Relaxed crystal structures

SrCo2O4 (Pnma), relaxed in r2SCAN:
{"group": "Pnma", "cell": {"a": 9.104, "b": 2.949, "c": 10.448}, "sites": [["Sr", "4c", 0.7595, 0.25, 0.664], ["Co", "4c", 0.4201, 0.25, 0.0971], ["Co", "4c", 0.4419, 0.25, 0.608], ["O", "4c", 0.1967, 0.25, 0.1431], ["O", "4c", 0.1084, 0.25, 0.4811], ["O", "4c", 0.529, 0.25, 0.789], ["O", "4c", 0.4278, 0.25, 0.4283]]}
